Relaxed surfaces of In3VO7 (Cmcm)

Miller indices refer to the conventional cell with roughly a = 10.4 Å, b = 7.5 Å, c = 7.1 Å. A slab's termination, or an adsorbate's site, needn't be the most stable one. Unless it was free, the lattice is the bulk crystal's, which may come from another functional.

A (101) slab (24 In, 56 O and 8 V atoms), relaxed in r2SCAN:
88
Lattice="7.3839 0 0 0 12.3962 0 0 0 26.0722" pbc="T T F"
O 0.002 12.131 7.288
O 6.24 2.231 7.754
O 4.839 8.568 7.935
O 4.514 5.856 8.01
O 1.531 2.031 8.101
O 2.248 8.227 8.203
O 3.561 11.367 8.178
V 7.274 0.98 8.342
O 0.043 5.154 8.26
V 3.875 7.323 8.611
In 5.629 4.091 8.654
In 1.795 10.317 8.735
In 5.418 10.446 8.742
In 3.192 0.919 8.938
In 1.785 3.992 8.852
In 0.555 7.129 8.907
O 3.78 3.06 9.312
O 7.309 9.342 9.252
O 5.913 0.018 9.397
O 2.322 5.972 9.464
O 1.328 12.26 9.568
O 7.296 1.987 10.118
O 4.313 7.484 10.26
O 5.913 4.24 10.762
O 2.413 10.028 10.778
O 5.084 10.186 10.856
O 1.459 3.895 10.994
O 0.045 7.067 10.996
O 3.581 0.846 11.08
V 0.125 2.772 11.527
In 4.096 3.038 11.545
In 6.973 9.184 11.542
In 5.523 12.304 11.504
In 1.965 5.928 11.56
In 1.786 12.121 11.638
In 5.558 6.149 11.68
V 3.638 9.119 11.709
O 7.289 11.246 12.248
O 5.852 1.972 12.289
O 3.83 5.047 12.34
O 2.59 7.83 12.285
O 1.111 1.691 12.448
O 5.24 8.173 12.438
O 7.245 3.964 13.015
O 3.553 10.033 13.057
O 1.548 5.824 13.634
O 4.803 12.306 13.624
O 0.138 8.95 13.732
O 3.597 2.751 13.825
O 6.281 6.167 13.788
O 2.16 12.025 13.783
In 5.478 1.876 14.435
V 7.33 4.878 14.363
In 1.866 7.848 14.392
In 3.281 4.813 14.53
In 5.657 8.069 14.512
In 0.404 10.959 14.528
V 3.817 11.225 14.545
In 1.831 1.693 14.568
O 7.273 0.755 14.992
O 3.737 6.93 15.077
O 5.151 10.102 15.078
O 1.393 3.811 15.216
O 6.105 3.969 15.295
O 2.221 9.757 15.31
O 0.621 6.513 15.812
O 3.604 12.01 15.954
O 5.019 1.737 16.504
O 6.014 8.025 16.608
O 2.221 1.583 16.675
O 3.617 4.655 16.82
O 0.088 10.937 16.76
In 6.884 0.682 17.134
In 4.247 6.868 17.165
In 5.477 10.005 17.221
In 1.726 3.551 17.33
In 5.487 3.68 17.337
In 1.937 9.906 17.418
V 0.183 6.674 17.462
V 3.582 0.621 17.73
O 3.735 8.843 17.812
O 7.253 2.63 17.894
O 5.94 5.77 17.869
O 5.223 11.966 17.972
O 1.147 5.43 18.137
O 0.822 8.141 18.062
O 2.548 11.767 18.318
O 3.694 1.866 18.784

A (101) slab (24 In, 56 O and 8 V atoms), relaxed in r2SCAN with the first 36 atoms held:
88
Lattice="7.3839 0 0 0 12.3962 0 0 0 25.3963" pbc="T T F"
O 6.097 6.001 10.834
O 4.979 12.199 10.834
O 3.692 2.755 10.934
O 1.441 5.952 10.867
O 0 8.953 10.934
O 2.25 12.15 10.867
In 1.846 1.775 11.597
In 5.538 1.775 11.597
In 3.251 4.874 11.597
V 7.221 4.874 11.597
In 1.846 7.973 11.597
In 5.538 7.973 11.597
In 0.441 11.072 11.597
V 3.855 11.072 11.597
O 0 0.796 12.26
O 1.441 3.797 12.327
O 3.692 6.994 12.26
O 2.25 9.995 12.327
O 6.097 3.748 12.36
O 4.979 9.946 12.36
O 0 5.849 13.036
O 3.692 12.047 13.036
O 5.133 1.704 13.745
O 2.405 1.752 13.712
O 5.942 7.902 13.745
O 1.287 7.951 13.712
O 3.692 4.704 13.812
O 0 10.902 13.812
V 3.529 0.626 14.475
In 6.943 0.626 14.475
In 1.846 3.725 14.475
In 5.538 3.725 14.475
V 0.163 6.824 14.475
In 4.133 6.824 14.475
In 1.846 9.923 14.475
In 5.538 9.923 14.475
O 0.033 1.825 7.284
O 3.659 8.024 7.284
O 1.181 4.26 7.944
O 2.511 10.458 7.944
O 5.855 4.073 8.115
O 5.221 10.271 8.115
O 3.776 0.953 8.188
O 7.3 7.151 8.188
V 0.126 2.968 8.438
V 3.566 9.166 8.438
In 5.522 6.074 8.745
In 5.554 12.273 8.745
In 4.199 2.938 8.833
In 1.728 6.163 8.756
In 6.877 9.136 8.833
In 1.964 12.361 8.756
O 3.623 5.108 9.361
O 0.069 11.306 9.361
O 1.36 1.904 9.477
O 6.018 1.863 9.517
O 2.332 8.102 9.477
O 5.057 8.061 9.517
O 0.011 3.917 10.261
O 3.681 10.115 10.261
O 7.335 2.685 15.18
O 3.741 8.883 15.18
O 5.838 5.615 15.376
O 1.25 5.801 15.367
O 5.238 11.813 15.376
O 2.442 11.999 15.367
O 4.079 1.88 15.951
O 6.997 8.078 15.951
O 2.263 3.613 16.599
O 1.429 9.811 16.599
O 0.019 0.4 16.948
O 3.673 6.598 16.948
In 0.534 2.512 17.249
In 3.158 8.71 17.249
In 1.816 5.556 17.378
In 1.876 11.754 17.378
In 5.554 5.509 17.474
In 5.521 11.707 17.474
V 3.825 2.25 17.592
V 7.251 8.448 17.592
O 0.013 4.476 17.93
O 3.679 10.674 17.93
O 2.268 1.426 18.097
O 4.427 3.803 18.067
O 1.424 7.624 18.097
O 6.649 10.001 18.067
O 4.911 1.142 18.319
O 6.164 7.341 18.319

A (110) slab (12 In, 28 O and 4 V atoms), relaxed in r2SCAN with the first 20 atoms held:
44
Lattice="6.3216 0 0 0 6.9526 0 0 0 26.4567" pbc="T T F"
O 2.456 1.738 11.093
V 4.217 1.738 11.211
In 1.152 0 11.343
O 4.312 0 11.343
In 1.152 3.476 11.343
O 4.312 3.476 11.343
V 4.408 5.214 11.476
O 6.169 5.214 11.594
O 6.211 1.738 11.753
O 3.96 5.214 13.183
O 4.098 1.738 13.274
O 1.27 0 13.533
O 1.27 3.476 13.533
In 6.211 1.738 13.983
In 3.308 0 14.34
In 3.308 3.476 14.34
In 0.404 5.214 14.698
O 5.346 0 15.148
O 5.346 3.476 15.148
O 2.518 5.214 15.407
O 6.233 1.738 7.286
O 3.202 0.074 7.725
O 3.202 3.402 7.725
In 1.894 1.738 8.141
In 5.258 0.116 8.31
In 5.258 3.36 8.31
In 2.476 5.214 8.699
O 0.927 3.545 9.186
O 4.685 5.214 9.205
O 0.927 6.884 9.186
O 4.673 1.738 9.55
O 2.479 5.214 10.902
O 2.416 1.738 15.425
O 0.38 5.214 17.046
V 2.277 1.738 17.141
In 5.394 0 17.304
In 5.394 3.477 17.304
O 2.272 0.047 17.507
O 0.403 1.738 17.45
O 2.272 3.429 17.507
O 4.117 1.738 17.616
V 2.288 5.214 17.845
O 4.18 5.214 17.83
O 1.876 5.214 19.37
